Relaxed point defects in Te5Sn2Sr2Li2 (P-3m1)

Each is one defect in a periodic cell, named by the atoms that it adds and removes. Nearby atoms may have rearranged, and its site needn't be the most stable one. Unless it was free, the lattice is the bulk crystal's, which may come from another functional.

One interstitial H atom (HLi14Sn14Sr14Te35, charge +1), loosely relaxed in r2SCAN+rVV10:
78
Lattice="9.1868 7.956 0 -2.2967 11.934 0 0 0 18.885" pbc="T T T"
Te 2.307 3.993 0.005
Te 0.023 7.97 0.018
Te 2.32 11.94 0.014
Te 4.609 15.922 0.001
Te -2.081 11.839 0.153
Sn 0.055 2.706 1.826
Sn 2.312 6.583 1.759
Sn 6.882 6.641 1.839
Sn 4.68 10.642 1.769
Sn 2.312 14.586 1.797
Sn 6.863 14.621 1.805
Sn 0.261 10.5 1.911
Te 0.035 5.318 3.6
Te 4.626 5.319 3.606
Te 2.358 9.267 3.643
Te 6.919 9.287 3.61
Te 0.033 13.269 3.6
Te 4.622 13.271 3.603
Te 6.915 17.247 3.593
Sr 2.323 3.984 5.613
Sr 0.01 7.962 5.621
Sr 4.642 7.954 5.642
Sr -2.271 11.941 5.609
Sr 6.913 11.941 5.612
Sr 2.321 11.953 5.622
Sr 4.623 15.916 5.616
Te 0.018 2.662 7.58
Te 2.317 6.639 7.583
Te 6.921 6.633 7.595
Te 0.018 10.618 7.581
Te 4.614 10.62 7.588
Te 2.318 14.598 7.589
Te 6.91 14.59 7.589
Li 0.02 5.314 8.505
Li 4.611 5.313 8.512
Li 2.315 9.292 8.505
Li 6.91 9.292 8.512
Li 0.013 13.274 8.499
Li 4.61 13.271 8.514
Li 6.913 17.242 8.514
Li -0.017 2.68 10.378
Li 6.886 6.646 10.393
Li 2.294 6.651 10.382
Li -0.01 10.628 10.381
Li 4.589 10.631 10.39
Li 2.289 14.608 10.385
Li 6.885 14.609 10.389
Te -0.004 5.331 11.302
Te 4.583 5.318 11.306
Te 2.289 9.305 11.303
Te 6.882 9.301 11.31
Te -0.028 13.29 11.292
Te 4.587 13.285 11.31
Te 6.887 17.26 11.312
Sr 2.252 11.979 13.233
Sr 2.273 3.997 13.283
Sr -0.002 7.98 13.274
Sr 4.581 7.964 13.263
Sr 9.17 7.98 13.285
Sr 6.893 11.959 13.265
Sr 4.586 15.945 13.282
Te 4.526 10.659 15.231
Te -0.028 2.665 15.302
Te 2.281 6.64 15.288
Te 6.87 6.67 15.304
Te -0.007 10.63 15.28
Te 2.288 14.61 15.28
Te 6.883 14.602 15.285
Sn 6.6 9.442 16.941
Sn 0.038 5.27 17.077
Sn 4.611 5.336 17.082
Sn 2.238 9.258 17.129
Sn 0.085 13.254 17.084
Sn 4.614 13.334 17.135
Sn 6.918 17.193 17.094
H 8.227 8.596 17.93
Te 4.605 7.988 18.87
Te 6.881 11.932 18.868

One interstitial H atom (HLi14Sn14Sr14Te35, charge -1), loosely relaxed in r2SCAN+rVV10:
78
Lattice="9.1868 7.956 0 -2.2967 11.934 0 0 0 18.885" pbc="T T T"
Te 2.292 3.998 0.025
Te 2.289 11.916 0.011
Te 4.618 15.904 0.011
Sn -0.037 2.659 1.729
Sn 2.289 6.677 1.732
Sn 6.918 6.68 1.723
Sn -0.012 10.581 1.725
Sn 4.625 10.566 1.737
Sn 6.953 14.604 1.731
Sn 2.305 14.589 2.535
Te 0.101 5.282 3.607
Te 4.625 5.586 3.551
Te 6.908 9.273 3.608
Te 2.3 9.357 3.618
Te -0.233 13.126 3.56
Te 4.863 13.117 3.557
Te 6.859 17.182 3.606
H 2.306 14.591 4.537
Sr 2.448 3.904 5.523
Sr 2.308 12.093 5.526
Sr 4.468 15.83 5.519
Sr 0.009 7.949 5.555
Sr 4.574 8.049 5.634
Sr 7.003 11.9 5.625
Sr 6.814 19.811 5.633
Te 6.887 14.6 7.547
Te 0.066 2.624 7.579
Te 2.299 6.606 7.557
Te 6.849 6.589 7.582
Te 0.032 10.61 7.552
Te 4.597 10.666 7.581
Te 2.307 14.583 7.715
Li 0.007 5.296 8.472
Li 4.574 5.302 8.523
Li 2.311 9.282 8.474
Li 6.899 9.278 8.489
Li 0.023 13.232 8.523
Li 4.622 13.282 8.522
Li 6.896 17.237 8.471
Li -0.002 2.655 10.375
Li 2.283 6.633 10.362
Li 6.877 6.627 10.374
Li -0.006 10.606 10.36
Li 4.584 10.62 10.376
Li 6.885 14.595 10.356
Li 2.288 14.588 10.452
Te -0.012 5.312 11.28
Te 4.581 5.318 11.308
Te 2.288 9.282 11.282
Te 6.881 9.285 11.29
Te -0.016 13.254 11.31
Te 4.599 13.264 11.309
Te 6.885 17.242 11.281
Sr 2.286 3.984 13.29
Sr 9.179 7.95 13.294
Sr -0.005 7.962 13.304
Sr 4.575 7.963 13.297
Sr 2.294 11.934 13.288
Sr 6.893 11.945 13.295
Sr 4.591 15.921 13.287
Te -0.012 2.647 15.256
Te 2.281 6.613 15.259
Te 6.859 6.632 15.259
Te -0.008 10.635 15.251
Te 4.582 10.623 15.255
Te 2.29 14.587 15.259
Te 6.848 14.594 15.256
Sn 0.096 5.259 17.127
Sn 4.564 5.264 17.128
Sn 6.886 9.286 17.061
Sn 2.276 9.39 17.117
Sn 0.038 13.253 17.127
Sn 4.583 13.288 17.138
Sn 6.795 17.165 17.123
Te 0.012 0.022 18.839
Te 4.605 7.944 18.836
Te 0.01 7.964 18.833
Te 6.876 11.927 18.841

One interstitial H atom (HLi14Sn14Sr14Te35, atomic moments summing to 0.6 μB), relaxed in r2SCAN+rVV10:
78
Lattice="9.1868 7.956 0 -2.2967 11.934 0 0 0 18.885" pbc="T T T"
Te 2.289 3.987 0.002
Te 0.014 7.976 0.024
Te 2.286 11.909 0.023
H -1.12 11.252 0.948
Sn -0.023 2.656 1.768
Sn 2.31 6.63 1.799
Sn 6.868 6.656 1.753
Sn 4.61 10.606 1.794
Sn 2.301 14.586 1.801
Sn 6.9 14.615 1.781
Sn 0.235 10.475 1.932
Te 0.019 5.296 3.604
Te 4.636 5.273 3.613
Te 6.935 9.268 3.61
Te 0.035 13.227 3.583
Te 4.621 13.253 3.603
Te 6.945 17.241 3.581
Te 2.523 9.162 3.749
Sr 2.318 3.955 5.59
Sr 0.043 7.938 5.603
Sr -2.259 11.918 5.598
Sr 2.335 11.91 5.606
Sr 6.909 11.92 5.605
Sr 4.641 15.899 5.599
Sr 4.715 7.883 5.694
Te 0.022 2.64 7.578
Te 2.328 6.599 7.596
Te 6.968 6.593 7.626
Te 0.032 10.594 7.578
Te 4.63 10.594 7.601
Te 2.326 14.572 7.573
Te 6.924 14.573 7.583
Li 0.023 5.29 8.502
Li 4.627 5.281 8.511
Li 2.325 9.262 8.494
Li 6.924 9.269 8.518
Li 0.02 13.253 8.487
Li 4.619 13.252 8.499
Li 6.947 17.209 8.52
Li -0.03 2.667 10.376
Li 2.277 6.63 10.381
Li 6.886 6.631 10.408
Li -0.02 10.615 10.375
Li 4.573 10.615 10.389
Li 2.275 14.594 10.368
Li 6.87 14.592 10.38
Te -0.029 5.314 11.301
Te 4.576 5.312 11.301
Te 2.267 9.285 11.292
Te 6.869 9.294 11.311
Te -0.042 13.278 11.28
Te 4.568 13.273 11.29
Te 6.878 17.24 11.316
Sr 2.226 11.967 13.239
Sr 2.268 3.994 13.27
Sr -0.021 7.964 13.29
Sr 4.559 7.975 13.277
Sr 9.16 7.969 13.286
Sr 6.852 11.954 13.281
Sr 4.563 15.913 13.282
Te 4.461 10.679 15.205
Te -0.032 2.681 15.271
Te 2.266 6.635 15.278
Te 6.843 6.631 15.263
Te -0.045 10.625 15.277
Te 2.238 14.592 15.283
Te 6.847 14.603 15.289
Sn 6.754 9.357 17.041
Sn -0.004 5.307 17.113
Sn 4.562 5.302 17.1
Sn 2.265 9.301 17.097
Sn -0.044 13.28 17.087
Sn 4.563 13.262 17.11
Sn 6.829 17.263 17.081
Te 8.909 8.112 18.698
Te 4.566 7.963 18.87
Te 6.868 11.944 18.875
Te 4.589 15.914 18.879
